Relaxed crystal structures

Ge4S9 (Pca21), relaxed in r2SCAN+rVV10:
{"group": "Pca2_1", "cell": {"a": 17.089, "b": 6.693, "c": 11.705}, "sites": [["Ge", "4a", 0.0414, 0.1795, 0], ["Ge", "4a", 0.1445, 0.6821, 0.4987], ["Ge", "4a", 0.1716, 0.8243, 0.9217], ["Ge", "4a", 0.2243, 0.3219, 0.9308], ["S", "4a", 0.0033, 0.3239, 0.8354], ["S", "4a", 0.0491, 0.8475, 0.9823], ["S", "4a", 0.0522, 0.755, 0.6264], ["S", "4a", 0.1044, 0.8178, 0.3331], ["S", "4a", 0.1468, 0.3104, 0.0829], ["S", "4a", 0.1524, 0.3486, 0.487], ["S", "4a", 0.1833, 0.558, 0.8103], ["S", "4a", 0.2113, 0.0705, 0.8081], ["S", "4a", 0.2477, 0.8115, 0.0741]]}
